Relaxed point defects in Sn2ZnCdN4 (Pmn21)

Each is one defect in a periodic cell, named by the atoms that it adds and removes. Nearby atoms may have rearranged, and its site needn't be the most stable one. Unless it was free, the lattice is the bulk crystal's, which may come from another functional.

One interstitial Sn atom (Cd8N32Sn17Zn8, charge +4), loosely relaxed in r2SCAN:
65
Lattice="6.8467 6.0238 -5.611 6.8467 -6.0238 -5.611 -6.8467 6.0238 -5.611" pbc="T T T"
N 6.849 4.951 -14.797
Sn 5.105 3.785 -14.168
Sn 8.621 4.02 -14.037
Cd 5.371 6.153 -12.851
N 3.52 1.176 -12.083
N 5.264 3.976 -12.063
N 10.262 1.143 -12.016
N 1.598 4.034 -12.049
N 8.48 3.967 -11.989
N 3.522 7.241 -11.967
N 1.659 9.975 -11.968
N 6.878 0.976 -11.8
Sn 1.855 2.128 -11.437
Sn 5.201 2.043 -11.252
Sn 8.56 2.037 -11.268
Zn 0.027 5.023 -11.23
Sn 1.724 8.047 -11.247
Zn 6.986 4.903 -11.097
Cd 3.339 5.066 -11.147
Sn 0.129 1.008 -9.307
N 1.857 2.086 -9.274
N -1.762 7.954 -9.283
N 6.866 -1.102 -9.239
N -1.716 2.021 -9.218
N 5.019 2.113 -9.204
N 8.682 2.117 -9.213
N 0.036 4.831 -9.21
N 1.835 8.137 -9.191
N 6.878 4.877 -9.113
N 3.426 -0.894 -8.983
N 10.365 -0.92 -8.952
N 3.429 5.094 -8.931
Sn 8.584 -1.947 -8.496
Cd 6.863 1.003 -8.481
Zn 3.466 1.053 -8.468
Zn 10.178 1.1 -8.535
Cd 0.071 6.94 -8.455
Sn 5.156 -1.876 -8.388
Sn -1.67 4.012 -8.409
Sn 1.735 4.028 -8.394
Sn 5.134 4.015 -8.424
Sn 8.614 4.008 -8.408
Zn 3.401 7.08 -8.437
N 3.418 1.156 -6.449
N 5.253 3.928 -6.366
N -1.568 4.045 -6.357
N 1.617 3.971 -6.351
N 5.267 -1.977 -6.338
N 6.907 0.932 -6.211
N 6.901 -5.039 -5.862
N -0.032 1.005 -5.882
Sn 5.083 -3.913 -5.78
Zn 6.871 4.891 -5.778
Sn 5.175 1.961 -5.731
Zn 0.036 5.05 -5.654
Cd 3.416 -0.911 -5.612
Sn 1.752 2.053 -5.631
Cd -3.413 5.131 -5.64
Cd 3.457 5.075 -5.649
Sn -1.714 2.251 -5.419
N 1.899 2.118 -3.55
N 3.47 -0.985 -3.353
N -1.823 2.166 -3.379
Cd 0.044 0.992 -2.996
Zn 3.467 0.984 -2.888

One interstitial Sn atom (Cd8N32Sn17Zn8, charge +2), loosely relaxed in r2SCAN:
65
Lattice="6.8467 6.0238 -5.611 6.8467 -6.0238 -5.611 -6.8467 6.0238 -5.611" pbc="T T T"
N 6.906 4.77 -14.977
Sn 5.153 3.88 -14.192
Sn 8.604 3.984 -14.086
Cd 5.639 6.207 -12.706
N 3.495 1.183 -12.071
N 5.29 3.973 -12.059
N 10.262 1.121 -12.045
N 8.493 3.933 -12.015
N 1.597 4.044 -12.04
N 3.546 7.234 -11.981
N 1.686 9.944 -12
N 6.873 0.98 -11.804
Sn 1.806 2.12 -11.419
Sn 5.183 2.037 -11.261
Sn 8.581 2.006 -11.265
Sn 1.737 8.028 -11.257
Zn 0.028 5.035 -11.229
Cd 3.383 5.07 -11.202
Zn 7.006 4.79 -11.04
N -1.806 2.16 -9.351
N 6.869 -1.092 -9.261
N 1.826 2.102 -9.306
N -1.783 8.001 -9.256
Sn 0.041 0.977 -9.195
N 5.005 2.071 -9.209
N 8.714 2.067 -9.208
N 0.033 4.877 -9.208
N 1.858 8.084 -9.206
N 6.882 4.812 -9.077
N 3.402 -0.882 -8.992
N 10.345 -0.912 -8.974
N 3.433 5.069 -8.968
Sn 8.589 -1.921 -8.484
Cd 6.871 1.009 -8.483
Zn 3.402 1.067 -8.469
Zn 10.304 1.093 -8.528
Sn -1.689 4.031 -8.456
Cd 0.051 6.977 -8.461
Sn 5.147 -1.829 -8.403
Sn 1.724 4.012 -8.429
Sn 5.117 3.976 -8.436
Sn 8.643 3.97 -8.424
Zn 3.4 7.045 -8.45
N 5.267 -1.929 -6.37
N 3.397 1.175 -6.438
N 5.236 3.914 -6.394
N 1.61 3.962 -6.378
N -1.577 4.052 -6.387
N 6.89 0.946 -6.212
N 6.868 -5.049 -5.822
Sn 5.077 -3.882 -5.824
Zn 6.881 4.868 -5.806
Sn 5.159 1.974 -5.7
Zn 0.038 5.047 -5.677
Cd 3.456 5.066 -5.653
Cd 3.402 -0.906 -5.626
Sn 1.734 2.064 -5.581
Cd -3.428 5.136 -5.65
N -0.034 1.017 -5.452
Sn -1.739 2.28 -5.387
N 1.918 2.155 -3.5
N 3.447 -0.94 -3.366
N -1.867 2.211 -3.34
Cd 0.033 0.983 -3.041
Zn 3.466 1.021 -2.871

One interstitial Sn atom (Cd8N32Sn17Zn8, charge +3, atomic moments summing to 0.7 μB), loosely relaxed in r2SCAN:
65
Lattice="6.8467 6.0238 -5.611 6.8467 -6.0238 -5.611 -6.8467 6.0238 -5.611" pbc="T T T"
N 6.87 4.836 -14.898
Sn 5.112 3.831 -14.183
Sn 8.611 3.995 -14.064
Cd 5.556 6.182 -12.769
N 3.506 1.182 -12.079
N 5.274 3.978 -12.064
N 10.265 1.131 -12.032
N 8.488 3.943 -12.004
N 1.596 4.042 -12.046
N 3.543 7.233 -11.982
N 1.671 9.955 -11.978
N 6.875 0.98 -11.799
Sn 1.828 2.125 -11.431
Sn 5.189 2.041 -11.258
Sn 8.575 2.016 -11.262
Sn 1.734 8.03 -11.256
Zn 0.026 5.028 -11.229
Cd 3.365 5.069 -11.182
Zn 7.003 4.822 -11.057
N 6.861 -1.096 -9.252
N -1.767 2.106 -9.296
N 1.846 2.102 -9.299
N -1.774 7.975 -9.27
Sn 0.084 0.993 -9.238
N 5.013 2.091 -9.207
N 8.706 2.088 -9.205
N 0.034 4.861 -9.209
N 1.848 8.105 -9.203
N 6.881 4.836 -9.09
N 3.409 -0.887 -8.986
N 10.348 -0.914 -8.966
N 3.432 5.082 -8.953
Sn 8.582 -1.929 -8.49
Cd 6.869 1.008 -8.483
Zn 3.429 1.063 -8.47
Zn 10.261 1.095 -8.527
Cd 0.06 6.963 -8.455
Sn 5.147 -1.85 -8.394
Sn -1.682 4.028 -8.437
Sn 1.729 4.02 -8.418
Sn 5.122 3.993 -8.428
Sn 8.63 3.985 -8.41
Zn 3.401 7.06 -8.443
N 5.264 -1.952 -6.353
N 3.408 1.166 -6.444
N 5.244 3.919 -6.378
N 1.612 3.971 -6.37
N -1.577 4.054 -6.376
N 6.899 0.937 -6.214
N 6.887 -5.046 -5.827
Sn 5.085 -3.9 -5.807
Zn 6.874 4.879 -5.791
Sn 5.168 1.965 -5.716
Zn 0.035 5.049 -5.668
Cd 3.456 5.071 -5.652
Cd 3.405 -0.907 -5.619
N -0.035 1.017 -5.605
Sn 1.747 2.066 -5.606
Cd -3.425 5.138 -5.644
Sn -1.737 2.276 -5.402
N 1.91 2.143 -3.524
N 3.454 -0.96 -3.36
N -1.849 2.193 -3.358
Cd 0.036 0.986 -3.059
Zn 3.463 1.004 -2.881

N in place of one Cd atom (Cd7N33Sn16Zn8, charge +1), loosely relaxed in r2SCAN:
64
Lattice="6.8467 6.0238 -5.611 6.8467 -6.0238 -5.611 -6.8467 6.0238 -5.611" pbc="T T T"
N 6.845 5.365 -14.429
Zn 3.439 7.07 -14.013
Sn 4.883 3.92 -13.903
Sn 8.807 3.92 -13.903
N 3.432 1.152 -11.997
N 10.262 1.152 -11.998
N 1.592 3.93 -11.974
N 3.407 7.167 -11.976
N 1.608 9.979 -11.964
N 5.243 3.932 -11.913
N 8.451 3.932 -11.912
N 6.847 0.923 -11.738
Sn 1.705 2.005 -11.201
Sn 5.143 1.972 -11.183
Sn 8.551 1.972 -11.183
Zn 6.847 4.992 -11.194
Cd 3.366 5.073 -11.186
Sn 1.7 8.049 -11.233
N 6.847 -1.145 -9.205
N -1.903 2.068 -9.182
N 1.9 2.067 -9.18
N -0.001 4.86 -9.194
N -1.775 8.128 -9.158
N 1.772 8.129 -9.158
N 5.033 2.054 -9.131
N 8.659 2.054 -9.132
N 6.846 4.844 -9.148
N 3.475 -0.929 -8.954
N 10.217 -0.928 -8.955
N 3.39 5.077 -8.922
N -0.001 0.465 -8.549
Sn 5.175 -2.048 -8.422
Sn 8.519 -2.047 -8.422
Cd 6.846 0.945 -8.394
Zn 3.407 1.045 -8.401
Sn -1.686 3.943 -8.422
Sn 1.685 3.943 -8.422
Sn 5.099 3.991 -8.44
Sn 8.594 3.991 -8.44
Cd -0.001 6.936 -8.398
Zn 3.443 7.041 -8.418
N 5.255 -2.094 -6.363
N 3.44 1.143 -6.364
N -1.595 3.926 -6.36
N 1.596 3.926 -6.359
N 5.24 3.955 -6.353
N 6.847 -5.062 -6.193
N 6.847 0.938 -6.11
N 0.001 0.888 -6.026
Zn 6.847 5.055 -6.038
Sn -1.682 1.989 -5.652
Sn 1.683 1.989 -5.651
Sn 5.142 -4.019 -5.591
Zn 6.847 -1.056 -5.621
Cd 3.48 -0.951 -5.574
Sn 5.147 2.025 -5.621
Zn 0 4.955 -5.642
Cd -3.392 5.059 -5.646
Cd 3.393 5.059 -5.646
N -1.864 2.076 -3.573
N 1.863 2.076 -3.572
N 3.455 -0.946 -3.309
Cd -0.001 0.979 -2.905
Zn 3.401 1.017 -2.805

N in place of one Cd atom (Cd7N33Sn16Zn8, charge +3), loosely relaxed in r2SCAN:
64
Lattice="6.8467 6.0238 -5.611 6.8467 -6.0238 -5.611 -6.8467 6.0238 -5.611" pbc="T T T"
N 6.845 5.669 -14.633
Sn 5.075 4.17 -13.983
Sn 8.619 4.174 -13.983
Zn 3.327 6.97 -13.925
N 3.442 1.13 -11.971
N 10.255 1.13 -11.973
N 5.247 3.991 -11.951
N 8.448 3.992 -11.952
N 1.59 3.894 -11.91
N 3.402 7.177 -11.946
N 1.619 9.996 -11.933
N 6.849 0.947 -11.691
Sn 1.666 1.922 -11.33
Sn 5.139 2.047 -11.223
Sn 8.559 2.048 -11.223
Zn 6.848 5.005 -11.211
Cd 3.387 5.061 -11.189
Sn 1.69 8.072 -11.19
N 4.91 2.092 -9.158
N 8.79 2.092 -9.158
N 6.848 4.77 -9.17
N 0.001 4.899 -9.186
N 6.848 -1.161 -9.145
N -1.224 1.66 -9.114
N 1.217 1.66 -9.112
N -1.743 8.264 -9.125
N 1.744 8.266 -9.126
N -0.002 1.008 -8.999
N 3.494 -0.919 -8.945
N 10.201 -0.919 -8.945
N 3.334 5.027 -8.917
Sn 5.147 -2.064 -8.389
Sn 8.549 -2.064 -8.389
Cd 6.85 0.986 -8.444
Sn -1.629 3.964 -8.376
Sn 1.631 3.965 -8.375
Sn 5.092 4.007 -8.394
Sn 8.603 4.006 -8.395
Cd 0.001 7.031 -8.376
Zn -3.355 7.091 -8.416
Zn 3.356 7.092 -8.417
Zn 3.535 0.944 -8.312
N 6.848 -5.128 -6.346
N 5.26 -2.129 -6.299
N 3.451 1.152 -6.335
N -1.571 3.905 -6.34
N 1.575 3.905 -6.34
N 5.23 3.972 -6.322
N 6.849 0.951 -6.137
N 0.002 0.908 -5.971
Zn 6.847 5.019 -5.882
Sn 5.184 -4.101 -5.72
Cd 3.461 -0.964 -5.578
Zn 6.848 -1.03 -5.629
Sn -1.687 1.974 -5.604
Sn 1.692 1.973 -5.606
Sn 5.161 2.048 -5.578
Cd -3.37 5.042 -5.616
Zn 0.001 4.978 -5.578
Cd 3.372 5.042 -5.615
N -1.896 2.053 -3.531
N 1.898 2.053 -3.531
N 3.514 -0.997 -3.305
Cd 0.001 0.924 -3.035

N in place of one Cd atom (Cd7N33Sn16Zn8, charge -1), loosely relaxed in r2SCAN:
64
Lattice="6.8467 6.0238 -5.611 6.8467 -6.0238 -5.611 -6.8467 6.0238 -5.611" pbc="T T T"
N 6.824 5.974 -15.042
Zn 3.475 7.012 -14.028
Sn 5.276 3.925 -13.941
Sn 8.416 3.924 -13.942
N 3.425 1.107 -11.978
N 10.272 1.106 -11.978
N 1.606 3.963 -11.983
N 3.415 7.155 -11.983
N 5.226 3.882 -11.865
N 8.47 3.881 -11.865
N 1.587 9.95 -11.935
N 6.847 0.897 -11.722
Sn 5.133 1.946 -11.162
Sn 8.563 1.945 -11.163
Sn 1.72 2.038 -11.239
Zn 6.848 4.925 -11.17
Cd 3.421 5.05 -11.198
Sn 1.713 8.017 -11.186
N 6.846 -1.193 -9.18
N -2.002 2.16 -9.24
N 1.997 2.155 -9.239
N -0.001 4.841 -9.187
N 5.039 1.989 -9.101
N 8.653 1.988 -9.101
N 6.847 4.799 -9.103
N -1.826 8.041 -9.124
N 1.826 8.039 -9.125
N 3.308 -1.003 -8.897
N 10.385 -1.004 -8.898
N 3.435 5.075 -8.906
N -0.004 0.864 -8.755
Sn 5.087 -2.032 -8.425
Sn 8.606 -2.031 -8.424
Cd 6.846 0.893 -8.363
Zn 3.37 0.987 -8.416
Sn 5.107 3.936 -8.412
Sn 8.588 3.935 -8.411
Sn -1.718 3.977 -8.418
Sn 1.715 3.974 -8.419
Cd 0 6.925 -8.394
Zn 3.443 7.04 -8.4
N 5.242 -2.06 -6.372
N 3.433 1.132 -6.37
N 6.848 -4.997 -6.282
N -1.606 3.923 -6.349
N 1.607 3.921 -6.35
N 5.261 3.925 -6.325
N 6.848 0.926 -6.09
Zn 6.847 5.087 -5.967
N 0 0.861 -5.876
Sn 5.129 -3.984 -5.628
Zn 6.847 -1.062 -5.624
Cd 3.426 -0.973 -5.587
Sn -1.689 1.978 -5.637
Sn 1.689 1.977 -5.636
Sn 5.137 1.993 -5.575
Zn 0.001 4.938 -5.611
Cd -3.434 5.029 -5.575
Cd 3.435 5.028 -5.577
N -1.874 2.087 -3.563
N 1.873 2.088 -3.563
N 3.41 -0.946 -3.293
Cd -0.001 0.969 -2.968
Zn 3.402 1.019 -2.788

N in place of one Cd atom (Cd7N33Sn16Zn8, charge +2, atomic moments summing to 0.7 μB), loosely relaxed in r2SCAN:
64
Lattice="6.8467 6.0238 -5.611 6.8467 -6.0238 -5.611 -6.8467 6.0238 -5.611" pbc="T T T"
N 6.847 5.618 -14.768
Sn 5.121 4.201 -13.995
Sn 8.574 4.202 -13.995
Zn 3.365 6.981 -13.945
N 3.442 1.134 -11.975
N 10.254 1.134 -11.976
N 5.247 3.993 -11.955
N 8.45 3.993 -11.955
N 3.401 7.179 -11.952
N 1.594 3.902 -11.914
N 1.608 10.002 -11.927
N 6.848 0.951 -11.69
Sn 1.656 1.925 -11.318
Sn 5.136 2.052 -11.225
Sn 8.56 2.052 -11.225
Zn 6.848 4.994 -11.204
Cd 3.391 5.061 -11.187
Sn 1.692 8.077 -11.189
N 4.908 2.092 -9.155
N 8.789 2.091 -9.156
N 6.848 4.771 -9.167
N 0.001 4.884 -9.176
N 6.848 -1.167 -9.141
N -1.246 1.682 -9.145
N 1.243 1.683 -9.146
N -1.74 8.272 -9.121
N 1.742 8.273 -9.122
N 0 1.011 -9
N 3.48 -0.923 -8.946
N 10.216 -0.923 -8.948
N 3.322 5.011 -8.905
Sn 5.135 -2.064 -8.386
Sn 8.562 -2.064 -8.386
Cd 6.849 0.982 -8.44
Sn -1.619 3.913 -8.374
Sn 1.621 3.913 -8.374
Sn 5.098 4.008 -8.385
Sn 8.598 4.007 -8.385
Cd 0.001 7.015 -8.379
Zn -3.339 7.092 -8.411
Zn 3.341 7.092 -8.412
Zn 3.49 0.957 -8.331
N 6.848 -5.116 -6.358
N 5.256 -2.121 -6.303
N 3.449 1.155 -6.339
N -1.569 3.901 -6.332
N 1.572 3.9 -6.332
N 5.242 3.978 -6.316
N 6.849 0.951 -6.133
N 0.002 0.904 -5.96
Zn 6.848 5.047 -5.776
Sn 5.194 -4.098 -5.707
Cd 3.458 -0.963 -5.575
Zn 6.849 -1.037 -5.62
Sn -1.687 1.969 -5.601
Sn 1.69 1.969 -5.6
Sn 5.159 2.054 -5.577
Cd -3.371 5.044 -5.619
Zn 0.002 4.979 -5.576
Cd 3.373 5.044 -5.621
N -1.904 2.052 -3.53
N 1.906 2.051 -3.529
N 3.527 -1.012 -3.293
Cd 0.001 0.928 -3.013

N in place of one Zn atom (Cd8N33Sn16Zn7, charge +1), loosely relaxed in r2SCAN:
64
Lattice="6.8467 6.0238 -5.611 6.8467 -6.0238 -5.611 -6.8467 6.0238 -5.611" pbc="T T T"
N 6.848 4.853 -14.777
Sn 5.118 3.999 -14.01
Sn 8.579 4 -14.011
Zn 3.391 7.063 -13.994
N 3.424 1.193 -12.003
N 10.276 1.193 -12.002
N 3.433 7.213 -11.957
N 1.668 10.05 -11.952
N 6.85 0.961 -11.86
N 5.206 3.988 -11.941
N 8.492 3.987 -11.941
N 1.235 3.921 -11.71
Sn 1.679 1.881 -11.161
Sn 5.153 2.041 -11.234
Sn 8.546 2.041 -11.234
N 0.002 4.448 -11.186
Zn 6.849 4.998 -11.207
Cd 3.368 5.111 -11.227
Sn 1.703 8.105 -11.229
N 0 4.694 -9.695
N 6.849 -1.085 -9.192
N 5.013 2.095 -9.175
N 8.686 2.095 -9.174
N 6.849 4.872 -9.171
N -1.839 8.105 -9.158
N 1.843 8.105 -9.157
N -1.822 1.983 -9.114
N 1.827 1.981 -9.115
N 3.402 5.085 -8.967
N 3.476 -0.951 -8.863
N 10.221 -0.952 -8.863
Cd 0.002 6.949 -8.599
Sn -1.72 3.946 -8.518
Sn 1.725 3.944 -8.52
Zn 3.461 1.039 -8.384
Cd 6.849 1.024 -8.375
Sn 5.121 4.02 -8.41
Sn 8.576 4.019 -8.409
Zn 3.43 7.075 -8.437
Sn 5.207 -1.971 -8.338
Sn 8.491 -1.974 -8.339
Cd 0.002 0.907 -8.326
N -1.555 3.983 -6.44
N 1.561 3.982 -6.441
N 3.421 1.188 -6.346
N 5.184 4.026 -6.341
N 6.851 1.133 -6.171
N 6.851 -5.181 -6.145
N 5.623 -2.108 -6.097
N 0.003 0.97 -6.056
Zn 0.003 5.033 -5.655
Cd 3.483 -0.914 -5.617
Sn -1.7 2.077 -5.59
Sn 1.706 2.076 -5.592
Sn 5.151 2.082 -5.619
Zn 6.85 4.921 -5.613
Cd -3.349 5.088 -5.605
Cd 3.353 5.087 -5.606
Sn 5.174 -4.147 -5.548
N -1.809 2.14 -3.499
N 1.813 2.138 -3.501
N 3.448 -0.94 -3.357
Cd 0.002 0.955 -2.821
Zn 3.422 1.051 -2.827

N in place of one Zn atom (Cd8N33Sn16Zn7, charge +3), loosely relaxed in r2SCAN:
64
Lattice="6.8467 6.0238 -5.611 6.8467 -6.0238 -5.611 -6.8467 6.0238 -5.611" pbc="T T T"
N 6.849 4.863 -14.785
Sn 5.114 4.017 -14.012
Sn 8.583 4.017 -14.012
N 3.43 1.195 -12.009
N 10.269 1.195 -12.006
N 3.424 7.229 -11.965
N 5.215 3.989 -11.947
N 8.486 3.989 -11.947
N 1.659 10.05 -11.938
N 6.85 0.976 -11.804
N 1.212 3.943 -11.737
Sn 5.15 2.06 -11.207
Sn 8.548 2.06 -11.206
Zn 6.851 5.002 -11.212
Cd 3.445 5.15 -11.223
Sn 1.688 8.094 -11.222
Zn 0.003 10.947 -11.215
Sn 1.707 1.828 -11.146
N 0.003 4.182 -11.112
N 0.002 4.479 -9.785
N 6.849 -1.069 -9.21
N 5.017 2.109 -9.155
N 8.681 2.108 -9.154
N 6.849 4.884 -9.178
N -1.849 8.115 -9.153
N 1.853 8.115 -9.153
N -1.82 1.987 -9.115
N 1.825 1.986 -9.116
N 3.432 5.11 -8.976
N 3.482 -0.938 -8.862
N 10.216 -0.937 -8.862
Sn -1.813 3.938 -8.506
Sn 1.818 3.937 -8.507
Cd 0.002 7.143 -8.454
Sn 5.205 -1.979 -8.415
Sn 8.493 -1.979 -8.415
Zn 3.489 1.045 -8.375
Cd 6.849 1.026 -8.353
Zn 10.211 1.045 -8.375
Sn 5.144 4.03 -8.395
Sn 8.553 4.029 -8.395
Zn 3.434 7.09 -8.443
Cd 0.002 0.903 -8.32
N -1.55 3.987 -6.459
N 1.557 3.987 -6.46
N 3.429 1.204 -6.354
N 5.194 4.027 -6.327
N 6.85 -5.142 -6.162
N 5.637 -2.08 -6.126
N 0.003 0.968 -6.069
N 6.85 1.063 -6.131
Zn 0.004 5.044 -5.675
Cd 3.409 -0.875 -5.613
Sn -1.695 2.071 -5.612
Sn 1.701 2.072 -5.613
Sn 5.165 2.071 -5.612
Cd -3.349 5.078 -5.608
Cd 3.353 5.077 -5.608
Sn 5.146 -4.195 -5.534
N -1.808 2.131 -3.521
N 1.813 2.131 -3.521
N 3.419 -0.915 -3.365
Cd 0.002 0.959 -2.847
Zn 3.417 1.065 -2.834

N in place of one Zn atom (Cd8N33Sn16Zn7, charge -1), loosely relaxed in r2SCAN:
64
Lattice="6.8467 6.0238 -5.611 6.8467 -6.0238 -5.611 -6.8467 6.0238 -5.611" pbc="T T T"
N 6.848 4.856 -14.768
Sn 5.116 4.025 -13.993
Sn 8.583 4.026 -13.993
N 3.418 1.213 -11.99
N 10.283 1.213 -11.99
N 1.199 3.892 -11.99
N 3.386 7.158 -11.975
N 1.657 10.054 -11.961
N 5.177 4.003 -11.919
N 8.523 4.003 -11.919
N 6.851 0.989 -11.762
Sn 1.668 1.949 -11.166
Sn 5.149 2.052 -11.209
Sn 8.552 2.051 -11.209
Zn 6.85 4.983 -11.21
Cd 3.239 5.057 -11.232
Sn 1.703 8.115 -11.214
Zn 0.004 10.951 -11.215
N 6.847 -1.117 -9.252
N 5.023 2.092 -9.155
N 8.674 2.091 -9.154
N 6.848 4.86 -9.176
N -1.824 2.063 -9.114
N 1.828 2.063 -9.114
N -1.853 8.142 -9.148
N 1.857 8.143 -9.147
N 3.395 5.075 -8.959
N 3.447 -0.93 -8.906
N 10.25 -0.932 -8.906
N 0.003 4.904 -8.914
Sn 5.167 -2.043 -8.503
Sn 8.528 -2.043 -8.506
Cd 0.003 7.016 -8.496
Cd 0.002 0.942 -8.393
Cd 6.848 0.947 -8.371
Zn 3.454 1.052 -8.401
Zn 10.244 1.051 -8.402
Sn -1.694 4.004 -8.366
Sn 1.699 4.004 -8.366
Sn 5.115 4.019 -8.413
Sn 8.582 4.019 -8.413
Zn -3.407 7.055 -8.429
Zn 3.412 7.055 -8.43
N 5.653 -2.132 -6.374
N 3.467 1.135 -6.362
N -1.628 3.915 -6.287
N 1.634 3.916 -6.286
N 5.197 4.031 -6.35
N 6.849 1.203 -6.192
N 6.85 -5.175 -6.108
N 6.85 -1.5 -6.094
N 0.003 0.921 -6.126
Zn 0.002 4.999 -5.686
Sn 5.185 -4.076 -5.554
Cd 3.612 -0.967 -5.62
Sn -1.721 1.97 -5.61
Sn 1.726 1.97 -5.611
Sn 5.15 2.092 -5.603
Cd -3.399 5.112 -5.594
Cd 3.405 5.112 -5.596
N -1.814 2.026 -3.548
N 1.82 2.026 -3.548
N 3.456 -0.95 -3.348
Cd 0.002 0.934 -2.782

N in place of one Sn atom (Cd8N33Sn15Zn8, charge -1), loosely relaxed in r2SCAN:
64
Lattice="6.8467 6.0238 -5.611 6.8467 -6.0238 -5.611 -6.8467 6.0238 -5.611" pbc="T T T"
N 6.856 4.858 -14.783
Sn 5.131 3.985 -14.026
Sn 8.561 3.98 -14.019
Zn 3.434 7.044 -14.026
N 3.595 1.075 -12.113
N 10.221 1.162 -11.953
N 5.272 3.943 -11.964
N 8.44 3.95 -11.961
N 3.425 7.154 -11.981
N 1.57 9.936 -11.961
N 6.885 0.932 -11.667
N 1.643 3.771 -11.586
Zn 6.859 5.01 -11.259
Sn 5.108 1.985 -11.246
Sn 8.548 2.034 -11.182
Cd 3.534 5.088 -11.173
Sn 1.706 8.024 -11.214
Zn -0.08 4.996 -11.13
N 1.681 2.559 -11.017
N 1.762 2.416 -9.706
N 4.99 2.093 -9.159
N 6.849 4.865 -9.217
N -1.822 8.108 -9.219
N 6.919 -1.22 -9.102
N -1.81 2.088 -9.131
N 8.68 2.066 -9.118
N -0.073 4.955 -9.12
N 1.82 8.079 -9.149
N 3.424 -0.972 -8.94
N 3.472 5.151 -8.916
N 10.214 -1.002 -8.849
Cd 0.085 0.995 -8.638
Cd 6.853 0.934 -8.456
Zn 3.52 0.971 -8.472
Sn 1.712 4.151 -8.463
Sn 5.147 -2.056 -8.424
Sn -1.752 4.014 -8.357
Sn 5.145 4.024 -8.397
Sn 8.552 4.004 -8.411
Zn -3.391 7.026 -8.42
Zn 3.454 7.107 -8.378
Sn 8.574 -2.188 -8.262
Cd -0.046 7.043 -8.334
N 5.278 -2.092 -6.356
N 3.385 1.13 -6.446
N 1.602 3.946 -6.399
N 0.022 0.956 -6.27
N 5.21 3.891 -6.347
N -1.618 3.958 -6.295
N 6.62 -5.256 -6.161
N 6.861 0.891 -6.158
Sn 5.132 1.975 -5.652
Sn 5.155 -4.048 -5.612
Cd 3.428 -0.985 -5.64
Sn -1.686 2.014 -5.633
Sn 1.696 2.022 -5.636
Zn 0.013 4.973 -5.588
Zn 6.812 4.959 -5.622
Cd 3.423 5.072 -5.585
Cd -3.53 5.177 -5.632
N 1.837 2.003 -3.575
N -1.798 2.058 -3.572
N 3.406 -0.981 -3.38
Cd 0.037 0.941 -2.682

N in place of one Sn atom (Cd8N33Sn15Zn8, charge -3), loosely relaxed in r2SCAN:
64
Lattice="6.8467 6.0238 -5.611 6.8467 -6.0238 -5.611 -6.8467 6.0238 -5.611" pbc="T T T"
N 6.847 4.791 -14.761
Sn 8.588 4.004 -13.996
Zn 3.468 7.041 -14.014
Sn 5.137 3.96 -13.938
N 2.497 1.418 -12.292
N 1.612 4.155 -12.113
N 10.249 1.219 -11.98
N 3.46 7.156 -11.966
N 5.243 3.771 -11.884
N 8.445 3.967 -11.934
N 1.722 10.026 -11.883
N 6.96 0.951 -11.719
N 1.796 1.965 -11.58
Zn 0.076 4.963 -11.264
Sn 5.097 1.75 -11.171
Sn 8.577 2.048 -11.167
Zn 6.806 4.936 -11.207
Cd 3.411 4.964 -11.238
Sn 1.78 8.059 -11.187
Zn 0.01 10.983 -11.211
N 6.818 -1.106 -9.208
N -1.838 2.107 -9.193
N 0.041 4.881 -9.2
N 6.893 4.854 -9.164
N 5.073 2.069 -9.092
N 8.711 2.092 -9.093
N -1.822 8.063 -9.089
N 1.85 8.1 -9.126
N 10.351 -0.944 -8.961
N 3.432 -0.944 -8.924
N 3.473 5.088 -8.943
Cd -0.014 0.929 -8.598
Sn 8.57 -2.003 -8.499
Sn 5.152 -2.01 -8.411
Sn -1.663 4.002 -8.413
Sn 1.757 4.035 -8.366
Sn 5.172 3.996 -8.394
Cd 0.036 6.98 -8.363
Zn 3.459 7.069 -8.393
Zn 3.51 1.022 -8.338
Cd 6.89 0.952 -8.349
N 1.819 2.016 -8.274
Sn 8.588 4.016 -8.344
N -1.539 3.933 -6.36
N 5.27 -2.071 -6.348
N 5.279 3.878 -6.337
N 1.675 4.112 -6.286
N -0.063 0.86 -6.161
N 3.54 1.04 -6.241
N 6.912 0.983 -6.071
Sn 1.706 2.034 -5.978
Sn 5.194 -4.028 -5.658
Cd 3.442 -1.032 -5.568
Sn -1.675 2.004 -5.612
Sn 5.19 1.996 -5.554
Zn 0.052 5.015 -5.611
Cd 3.545 5.132 -5.62
Cd -3.279 5.249 -5.606
N 1.76 2.141 -3.798
N -1.831 2.103 -3.557
N 3.448 -0.926 -3.253
Zn 3.299 1.069 -3.172
Cd 0.048 1.005 -2.825
N -0.307 0.698 -0.681
